Relaxed surfaces of CoSi2 (Fm-3m)

Miller indices refer to the conventional cell with roughly a = 5.3 Å. A slab's termination, or an adsorbate's site, needn't be the most stable one. Unless it was free, the lattice is the bulk crystal's, which may come from another functional.

A (111) slab with N added as an adsorbate (9 Co, 1 N and 18 Si atoms), relaxed in RPBE with the first 15 atoms held:
28
Lattice="0 6.6012 0 -5.7168 3.3006 0 0 0 21.7996" pbc="T T F"
Si -1.906 1.1 5.839
Si -3.811 4.401 5.839
Si 0 4.401 5.839
Co 0 0 6.505
Co -1.906 3.301 6.505
Co -3.811 6.601 6.505
Si -3.811 2.2 7.314
Si 0 2.2 7.314
Si -1.906 5.501 7.314
Si 0 0 8.837
Si -1.906 3.301 8.837
Si -3.811 6.601 8.837
Co -3.811 2.2 9.65
Co 0 2.2 9.65
Co -1.906 5.501 9.65
Si -3.79 4.383 10.409
Si -5.71 7.711 10.422
Si -1.915 7.701 10.392
Si -5.658 5.496 11.922
Si -1.955 5.569 11.92
Si -3.89 8.827 11.974
Co -1.907 1.138 12.756
Co -3.895 4.429 12.794
Co -0.052 4.379 12.827
N -1.089 2.749 13.238
Si -3.76 6.643 13.339
Si -0.025 6.543 13.367
Si -2.073 3.977 13.924

A (111) slab with N added as an adsorbate (9 Co, 1 N and 18 Si atoms), relaxed in RPBE with the first 15 atoms held:
28
Lattice="0 6.6012 0 -5.7168 3.3006 0 0 0 21.7996" pbc="T T F"
Si -1.906 1.1 5.839
Si -3.811 4.401 5.839
Si 0 4.401 5.839
Co 0 0 6.505
Co -1.906 3.301 6.505
Co -3.811 6.601 6.505
Si -3.811 2.2 7.314
Si 0 2.2 7.314
Si -1.906 5.501 7.314
Si 0 0 8.837
Si -1.906 3.301 8.837
Si -3.811 6.601 8.837
Co -3.811 2.2 9.65
Co 0 2.2 9.65
Co -1.906 5.501 9.65
Si -3.788 4.388 10.435
Si 0 4.435 10.489
Si -1.935 7.684 10.489
Si -3.792 2.222 11.937
Si -0.018 2.211 11.925
Si -1.915 5.473 11.937
Co -3.708 4.341 12.773
Co -2.016 7.593 12.934
Co -5.678 7.851 12.934
Si -1.752 3.212 13.467
Si -0.013 0.315 13.868
Si -4.091 6.455 13.868
N -4.549 4.827 14.446

A (111) slab (9 Co and 18 Si atoms), relaxed in RPBE with the first 15 atoms held:
27
Lattice="0 6.6012 0 -5.7168 3.3006 0 0 0 21.7996" pbc="T T F"
Si -1.906 1.1 5.839
Si -3.811 4.401 5.839
Si 0 4.401 5.839
Co 0 0 6.505
Co -1.906 3.301 6.505
Co -3.811 6.601 6.505
Si -3.811 2.2 7.314
Si 0 2.2 7.314
Si -1.906 5.501 7.314
Si 0 0 8.837
Si -1.906 3.301 8.837
Si -3.811 6.601 8.837
Co -3.811 2.2 9.65
Co 0 2.2 9.65
Co -1.906 5.501 9.65
Si -1.906 1.1 10.439
Si -3.812 4.401 10.439
Si 0 4.401 10.439
Si -3.812 2.203 11.977
Si 0 2.203 11.976
Si -1.907 5.502 11.978
Co -1.906 1.103 12.782
Co -3.812 4.403 12.783
Co -0.001 4.403 12.783
Si -0.002 0.002 13.445
Si -1.907 3.304 13.447
Si -3.811 6.604 13.445
